Relaxed surfaces of CsSc3Te4 (P-3m1)

Miller indices refer to the conventional cell with roughly a = 4.2 Å, c = 15.8 Å. A slab's termination, or an adsorbate's site, needn't be the most stable one. Unless it was free, the lattice is the bulk crystal's, which may come from another functional.

A (0001) slab (2 Cs, 6 Sc and 8 Te atoms), relaxed in r2SCAN:
16
Lattice="4.2849 0 0 0 7.4217 0 0 0 32.0047" pbc="T T F"
Cs 0 7.359 8.413
Te 0 2.484 11.036
Te 2.142 6.172 11.093
Sc 0 0.033 12.644
Sc 2.142 3.673 12.589
Te 0 4.944 14.333
Te 2.142 1.24 14.36
Sc 2.142 3.723 16.002
Sc 0 7.409 16.003
Te 0 2.47 17.644
Te 2.142 6.189 17.672
Sc 0 0.038 19.416
Sc 2.142 3.678 19.361
Te 0 4.961 20.911
Te 2.142 1.227 20.969
Cs 2.142 3.773 23.592

A (0001) slab with Sc3Te4 beyond the crystal's formula (1 Cs, 6 Sc and 8 Te atoms), relaxed in r2SCAN:
15
Lattice="4.2849 0 0 -2.1425 3.7108 0 0 0 41.8778" pbc="T T F"
Te 0 2.474 8.158
Sc 0 0 9.58
Te 2.142 1.237 11.456
Sc 0 0 13.135
Te 0 2.474 14.789
Sc 0 0 16.494
Te 2.142 1.237 18.07
Cs 0 0 20.939
Te 0 2.474 23.808
Sc 0 0 25.384
Te 2.142 1.237 27.089
Sc 0 0 28.743
Te 0 2.474 30.422
Sc 0 0 32.298
Te 2.142 1.237 33.72
